Relaxed surfaces of V4SiSb2 (I4/mcm)

Miller indices refer to the conventional cell with roughly a = 9.8 Å, c = 4.6 Å. A slab's termination, or an adsorbate's site, needn't be the most stable one. Unless it was free, the lattice is the bulk crystal's, which may come from another functional.

A (110) slab (16 Sb, 8 Si and 32 V atoms), relaxed in RPBE:
56
Lattice="4.7166 0 0 0 14.0721 0 0 0 28.6321" pbc="T T F"
Sb 0 1.143 7.255
Sb 0 5.893 7.255
V 2.358 0.734 8.807
V 2.358 6.302 8.807
V 0 7.892 8.96
Sb 0 10.554 8.967
V 0 13.216 8.96
Sb 2.358 3.518 9.167
V 0 2.03 9.935
V 0 5.006 9.935
V 2.358 8.998 9.923
V 2.358 12.11 9.923
Si 1.184 0.035 10.864
Si 3.532 0.035 10.864
Si 1.184 7.001 10.864
Si 3.532 7.001 10.864
V 2.358 2.081 11.627
V 2.358 4.955 11.627
V 0 9.086 11.558
V 0 12.022 11.558
Sb 0 3.518 12.311
Sb 2.358 10.554 12.272
V 2.358 7.887 12.85
V 2.358 13.221 12.85
V 0 0.856 12.871
V 0 6.18 12.871
Sb 2.358 1.535 14.335
Sb 2.358 5.501 14.335
Sb 0 8.571 14.297
Sb 0 12.537 14.297
V 0 0.851 15.782
V 0 6.185 15.782
V 2.358 7.892 15.761
V 2.358 13.216 15.761
Sb 2.358 10.554 16.321
Sb 0 3.518 16.36
V 0 9.117 17.005
V 0 11.991 17.005
V 2.358 2.05 17.074
V 2.358 4.986 17.074
Si 1.174 7.071 17.768
Si 3.542 7.071 17.768
Si 1.174 14.037 17.768
Si 3.542 14.037 17.768
V 0 1.962 18.709
V 0 5.074 18.709
V 2.358 9.066 18.697
V 2.358 12.042 18.697
Sb 0 10.554 19.465
V 2.358 0.856 19.672
Sb 2.358 3.518 19.665
V 2.358 6.18 19.672
V 0 7.77 19.825
V 0 13.338 19.825
Sb 2.358 8.179 21.377
Sb 2.358 12.929 21.377

A (110) slab with H added as an adsorbate (1 H, 32 Sb, 16 Si and 64 V atoms), relaxed in RPBE with the first 60 atoms held:
113
Lattice="9.4331 0 0 0 14.0721 0 0 0 28.6321" pbc="T T F"
Sb 0 1.143 6.005
Sb 4.717 1.143 6.005
Sb 0 5.893 6.005
Sb 4.717 5.893 6.005
V 2.358 0.734 7.557
V 7.075 0.734 7.557
V 2.358 6.302 7.557
V 7.075 6.302 7.557
V 0 7.892 7.71
V 4.717 7.892 7.71
Sb 0 10.554 7.717
Sb 4.717 10.554 7.717
V 0 13.216 7.71
V 4.717 13.216 7.71
Sb 2.358 3.518 7.917
Sb 7.075 3.518 7.917
V 0 2.03 8.685
V 4.717 2.03 8.685
V 0 5.006 8.685
V 4.717 5.006 8.685
V 2.358 8.998 8.673
V 7.075 8.998 8.673
V 2.358 12.11 8.673
V 7.075 12.11 8.673
Si 1.184 0.035 9.614
Si 3.532 0.035 9.614
Si 5.901 0.035 9.614
Si 8.249 0.035 9.614
Si 1.184 7.001 9.614
Si 3.532 7.001 9.614
Si 5.901 7.001 9.614
Si 8.249 7.001 9.614
V 0 9.086 10.308
V 4.717 9.086 10.308
V 0 12.022 10.308
V 4.717 12.022 10.308
V 2.358 2.081 10.377
V 7.075 2.081 10.377
V 2.358 4.955 10.377
V 7.075 4.955 10.377
Sb 2.358 10.554 11.022
Sb 7.075 10.554 11.022
Sb 0 3.518 11.061
Sb 4.717 3.518 11.061
V 0 0.856 11.621
V 4.717 0.856 11.621
V 0 6.18 11.621
V 4.717 6.18 11.621
V 2.358 7.887 11.6
V 7.075 7.887 11.6
V 2.358 13.221 11.6
V 7.075 13.221 11.6
Sb 0 8.571 13.047
Sb 4.717 8.571 13.047
Sb 0 12.537 13.047
Sb 4.717 12.537 13.047
Sb 2.358 1.535 13.085
Sb 7.075 1.535 13.085
Sb 2.358 5.501 13.085
Sb 7.075 5.501 13.085
V 0 0.855 14.533
V 4.717 0.853 14.531
V 4.715 6.19 14.539
V 9.425 6.183 14.535
V 2.373 7.893 14.511
V 7.074 7.889 14.517
V 2.359 13.215 14.509
V 7.075 13.215 14.509
Sb 4.715 3.523 15.106
Sb 9.429 3.524 15.112
Sb 2.355 10.555 15.063
Sb 7.07 10.554 15.066
V 2.362 2.046 15.813
V 7.068 2.046 15.815
V 2.354 4.985 15.825
V 7.067 4.986 15.825
V 4.712 9.115 15.753
V 9.425 9.125 15.757
V 4.715 11.99 15.75
V 9.431 11.987 15.754
Si 1.178 7.084 16.488
Si 3.54 7.067 16.537
Si 5.891 7.074 16.519
Si 8.259 7.069 16.527
Si 1.174 14.036 16.515
Si 3.543 14.036 16.517
Si 5.891 14.034 16.516
Si 8.26 14.038 16.517
V 2.35 9.074 17.436
V 7.074 9.074 17.442
V 2.358 12.039 17.444
V 7.075 12.039 17.445
V 0.006 1.97 17.454
V 4.722 1.962 17.452
V 0.025 5.072 17.47
V 4.719 5.079 17.467
Sb 4.715 10.558 18.21
Sb 9.43 10.562 18.222
V 2.356 0.855 18.421
V 7.076 0.858 18.419
Sb 2.393 3.514 18.39
Sb 7.072 3.519 18.405
V 2.317 6.193 18.444
V 7.058 6.185 18.437
V 0.028 7.785 18.569
V 4.73 7.779 18.574
V 0.002 13.339 18.575
V 4.719 13.335 18.572
H 0.457 6.008 19.022
Sb 2.405 8.242 20.117
Sb 7.073 8.202 20.124
Sb 2.361 12.926 20.125
Sb 7.075 12.929 20.124

A (110) slab with H added as an adsorbate (1 H, 32 Sb, 16 Si and 64 V atoms), relaxed in RPBE with the first 60 atoms held:
113
Lattice="9.4331 0 0 0 14.0721 0 0 0 28.6321" pbc="T T F"
Sb 0 1.143 6.005
Sb 4.717 1.143 6.005
Sb 0 5.893 6.005
Sb 4.717 5.893 6.005
V 2.358 0.734 7.557
V 7.075 0.734 7.557
V 2.358 6.302 7.557
V 7.075 6.302 7.557
V 0 7.892 7.71
V 4.717 7.892 7.71
Sb 0 10.554 7.717
Sb 4.717 10.554 7.717
V 0 13.216 7.71
V 4.717 13.216 7.71
Sb 2.358 3.518 7.917
Sb 7.075 3.518 7.917
V 0 2.03 8.685
V 4.717 2.03 8.685
V 0 5.006 8.685
V 4.717 5.006 8.685
V 2.358 8.998 8.673
V 7.075 8.998 8.673
V 2.358 12.11 8.673
V 7.075 12.11 8.673
Si 1.184 0.035 9.614
Si 3.532 0.035 9.614
Si 5.901 0.035 9.614
Si 8.249 0.035 9.614
Si 1.184 7.001 9.614
Si 3.532 7.001 9.614
Si 5.901 7.001 9.614
Si 8.249 7.001 9.614
V 0 9.086 10.308
V 4.717 9.086 10.308
V 0 12.022 10.308
V 4.717 12.022 10.308
V 2.358 2.081 10.377
V 7.075 2.081 10.377
V 2.358 4.955 10.377
V 7.075 4.955 10.377
Sb 2.358 10.554 11.022
Sb 7.075 10.554 11.022
Sb 0 3.518 11.061
Sb 4.717 3.518 11.061
V 0 0.856 11.621
V 4.717 0.856 11.621
V 0 6.18 11.621
V 4.717 6.18 11.621
V 2.358 7.887 11.6
V 7.075 7.887 11.6
V 2.358 13.221 11.6
V 7.075 13.221 11.6
Sb 0 8.571 13.047
Sb 4.717 8.571 13.047
Sb 0 12.537 13.047
Sb 4.717 12.537 13.047
Sb 2.358 1.535 13.085
Sb 7.075 1.535 13.085
Sb 2.358 5.501 13.085
Sb 7.075 5.501 13.085
V 4.717 0.843 14.545
V 0 0.855 14.532
V 0 6.182 14.53
V 4.717 6.181 14.532
V 2.36 7.893 14.508
V 7.073 7.893 14.508
V 2.372 13.217 14.516
V 7.061 13.217 14.516
Sb 0 3.516 15.096
Sb 4.717 3.51 15.112
Sb 2.361 10.554 15.065
Sb 7.072 10.554 15.065
V 2.356 2.051 15.824
V 7.077 2.051 15.824
V 2.363 4.989 15.813
V 7.07 4.989 15.813
V 0 9.121 15.751
V 4.717 9.116 15.751
V 0 11.978 15.755
V 4.717 12 15.756
Si 1.174 7.071 16.514
Si 3.543 7.071 16.516
Si 5.891 7.071 16.516
Si 8.259 7.071 16.514
Si 1.176 14.027 16.501
Si 3.54 14.043 16.54
Si 5.893 14.043 16.54
Si 8.257 14.027 16.501
V 0 1.965 17.449
V 0 5.065 17.446
V 2.36 9.068 17.443
V 7.074 9.068 17.443
V 2.354 12.032 17.439
V 7.079 12.032 17.439
V 4.717 1.959 17.478
V 4.717 5.072 17.454
Sb 0 10.538 18.219
Sb 4.717 10.551 18.211
V 2.316 0.848 18.448
V 7.117 0.848 18.448
Sb 2.375 3.519 18.396
Sb 7.058 3.519 18.396
V 2.354 6.179 18.419
V 7.079 6.179 18.419
V 0 7.766 18.573
V 4.717 7.772 18.572
V 0 13.309 18.557
V 4.717 13.331 18.583
H 0 1.034 19.037
Sb 2.359 8.179 20.124
Sb 7.074 8.179 20.124
Sb 2.382 12.883 20.122
Sb 7.051 12.883 20.122

A (110) slab with S added as an adsorbate (1 S, 32 Sb, 16 Si and 64 V atoms), relaxed in RPBE with the first 60 atoms held:
113
Lattice="9.4331 0 0 0 14.0721 0 0 0 28.6321" pbc="T T F"
Sb 0 1.143 6.005
Sb 4.717 1.143 6.005
Sb 0 5.893 6.005
Sb 4.717 5.893 6.005
V 2.358 0.734 7.557
V 7.075 0.734 7.557
V 2.358 6.302 7.557
V 7.075 6.302 7.557
V 0 7.892 7.71
V 4.717 7.892 7.71
Sb 0 10.554 7.717
Sb 4.717 10.554 7.717
V 0 13.216 7.71
V 4.717 13.216 7.71
Sb 2.358 3.518 7.917
Sb 7.075 3.518 7.917
V 0 2.03 8.685
V 4.717 2.03 8.685
V 0 5.006 8.685
V 4.717 5.006 8.685
V 2.358 8.998 8.673
V 7.075 8.998 8.673
V 2.358 12.11 8.673
V 7.075 12.11 8.673
Si 1.184 0.035 9.614
Si 3.532 0.035 9.614
Si 5.901 0.035 9.614
Si 8.249 0.035 9.614
Si 1.184 7.001 9.614
Si 3.532 7.001 9.614
Si 5.901 7.001 9.614
Si 8.249 7.001 9.614
V 0 9.086 10.308
V 4.717 9.086 10.308
V 0 12.022 10.308
V 4.717 12.022 10.308
V 2.358 2.081 10.377
V 7.075 2.081 10.377
V 2.358 4.955 10.377
V 7.075 4.955 10.377
Sb 2.358 10.554 11.022
Sb 7.075 10.554 11.022
Sb 0 3.518 11.061
Sb 4.717 3.518 11.061
V 0 0.856 11.621
V 4.717 0.856 11.621
V 0 6.18 11.621
V 4.717 6.18 11.621
V 2.358 7.887 11.6
V 7.075 7.887 11.6
V 2.358 13.221 11.6
V 7.075 13.221 11.6
Sb 0 8.571 13.047
Sb 4.717 8.571 13.047
Sb 0 12.537 13.047
Sb 4.717 12.537 13.047
Sb 2.358 1.535 13.085
Sb 7.075 1.535 13.085
Sb 2.358 5.501 13.085
Sb 7.075 5.501 13.085
V 0 0.858 14.525
V 4.717 0.856 14.528
V 0 6.194 14.542
V 2.387 7.88 14.542
V 7.046 7.88 14.542
V 2.36 13.212 14.505
V 7.073 13.212 14.505
V 4.717 6.205 14.577
Sb 0 3.519 15.078
Sb 4.717 3.532 15.107
Sb 2.363 10.553 15.054
Sb 7.07 10.553 15.054
V 0 11.991 15.746
V 4.717 11.999 15.742
V 2.364 2.049 15.801
V 7.069 2.049 15.801
V 2.358 4.989 15.826
V 7.075 4.989 15.826
V 0 9.125 15.754
V 4.717 9.089 15.769
Si 1.175 7.085 16.521
Si 8.258 7.085 16.521
Si 1.174 14.042 16.505
Si 3.542 14.04 16.511
Si 5.891 14.04 16.511
Si 8.259 14.042 16.505
Si 3.532 7.047 16.61
Si 5.901 7.047 16.61
V 0 1.974 17.44
V 4.717 1.961 17.441
V 0 5.036 17.401
V 2.361 9.095 17.43
V 7.072 9.095 17.43
V 2.36 12.05 17.431
V 7.073 12.05 17.431
V 4.717 5.065 17.494
Sb 0 10.6 18.217
Sb 4.717 10.583 18.2
Sb 2.427 3.507 18.35
Sb 7.006 3.507 18.35
V 2.35 0.851 18.416
V 7.083 0.851 18.416
V 2.213 6.203 18.528
V 7.22 6.203 18.528
V 4.717 7.828 18.605
V 0 7.883 18.569
V 4.717 13.345 18.569
V 0 13.356 18.569
S 0 5.793 19.633
Sb 2.454 8.356 20.118
Sb 6.979 8.356 20.118
Sb 2.358 12.921 20.12
Sb 7.075 12.921 20.12
